Relaxed surfaces of CoZn3 (I4/mmm)

Miller indices refer to the conventional cell with roughly a = 3.6 Å, c = 15.2 Å. A slab's termination, or an adsorbate's site, needn't be the most stable one. Unless it was free, the lattice is the bulk crystal's, which may come from another functional.

A (116) slab (24 Co and 72 Zn atoms), relaxed in r2SCAN+rVV10:
96
Lattice="5.2592 0 0 0 21.3841 0 0 0 24.668" pbc="T T F"
Zn 2.63 15.403 7.101
Zn 1.31 17.532 7.192
Zn 3.949 17.532 7.192
Co 0 15.484 7.492
Zn 2.63 5.145 7.57
Zn 1.316 13.346 7.73
Zn 3.943 13.346 7.73
Zn 1.336 2.848 7.802
Zn 3.923 2.848 7.802
Co 0 4.939 7.844
Zn 0 11.196 8.093
Zn 0 0.673 8.277
Co 2.63 11.311 8.331
Co 2.63 0.794 8.538
Zn 1.362 9.121 8.573
Zn 3.897 9.121 8.573
Zn 1.355 19.958 8.61
Zn 3.905 19.958 8.61
Zn 0 7.056 9.06
Co 2.63 6.953 9.325
Co 2.63 17.774 9.301
Zn 0 17.881 9.289
Zn 1.334 15.569 9.567
Zn 3.925 15.569 9.567
Zn 1.325 4.818 9.846
Zn 3.934 4.818 9.846
Co 0 13.424 9.936
Zn 2.63 13.322 10.032
Co 0 2.682 10.058
Zn 2.63 2.639 10.212
Zn 1.283 11.15 10.432
Zn 3.976 11.15 10.432
Zn 1.277 0.473 10.627
Zn 3.982 0.473 10.627
Zn 2.63 8.984 10.877
Zn 2.63 19.741 10.938
Co 0 8.908 10.974
Co 0 19.615 11.099
Zn 1.332 17.484 11.445
Zn 3.927 17.484 11.445
Zn 1.307 6.795 11.485
Zn 3.953 6.795 11.485
Co 2.63 15.35 11.747
Zn 0 15.286 11.833
Co 2.63 4.679 11.993
Zn 0 4.594 12.051
Zn 1.316 13.118 12.246
Zn 3.944 13.118 12.246
Zn 1.316 2.433 12.419
Zn 3.944 2.433 12.419
Zn 0 10.957 12.613
Co 2.63 10.871 12.672
Zn 0 0.265 12.832
Co 2.63 0.201 12.918
Zn 1.307 8.756 13.18
Zn 3.953 8.756 13.18
Zn 1.332 19.45 13.219
Zn 3.927 19.45 13.219
Co 0 17.32 13.566
Co 0 6.643 13.691
Zn 2.63 17.194 13.727
Zn 2.63 6.566 13.788
Zn 1.277 15.077 14.038
Zn 3.982 15.077 14.038
Zn 1.283 4.401 14.233
Zn 3.976 4.401 14.233
Zn 2.63 12.911 14.453
Zn 2.63 2.228 14.633
Co 0 12.869 14.606
Co 0 2.127 14.729
Zn 1.325 10.733 14.819
Zn 3.934 10.733 14.819
Zn 1.334 21.366 15.098
Zn 3.925 21.366 15.098
Co 2.63 8.597 15.34
Zn 0 19.054 15.376
Co 2.63 19.161 15.364
Zn 0 8.494 15.605
Zn 1.362 6.43 16.092
Zn 3.897 6.43 16.092
Co 2.63 14.757 16.126
Zn 1.355 16.976 16.055
Zn 3.905 16.976 16.055
Co 2.63 4.24 16.334
Zn 0 14.877 16.388
Zn 0 4.355 16.572
Co 0 10.612 16.821
Zn 1.316 2.204 16.934
Zn 3.943 2.204 16.934
Zn 1.336 12.703 16.863
Zn 3.923 12.703 16.863
Zn 2.63 10.406 17.095
Co 0 0.066 17.173
Zn 1.31 19.403 17.473
Zn 3.949 19.403 17.473
Zn 2.63 0.148 17.564

A (001) slab (8 Co and 24 Zn atoms), relaxed in r2SCAN+rVV10:
32
Lattice="5.2638 0 0 0 5.2592 0 0 0 28.439" pbc="T T F"
Zn 1.317 1.315 7.236
Zn 1.317 3.944 7.236
Zn 4.966 0 8.621
Zn 2.928 2.63 8.625
Co 2.522 0 8.938
Co 0.11 2.63 8.937
Zn 1.316 1.315 10.616
Zn 3.948 1.315 10.602
Zn 1.316 3.945 10.616
Zn 3.948 3.945 10.602
Co 2.636 0 12.332
Co 5.259 2.63 12.332
Zn 0.002 0 12.451
Zn 2.63 2.63 12.451
Zn 1.316 1.315 14.221
Zn 3.948 1.315 14.218
Zn 1.316 3.944 14.221
Zn 3.948 3.944 14.218
Zn 2.634 0 15.988
Zn 5.262 2.63 15.988
Co 0.004 0 16.107
Co 2.627 2.63 16.107
Zn 1.316 1.315 17.837
Zn 3.948 1.315 17.823
Zn 1.316 3.944 17.837
Zn 3.948 3.944 17.823
Co 5.154 0 19.502
Co 2.742 2.63 19.501
Zn 2.335 0 19.814
Zn 0.298 2.63 19.818
Zn 3.947 1.315 21.203
Zn 3.947 3.945 21.203
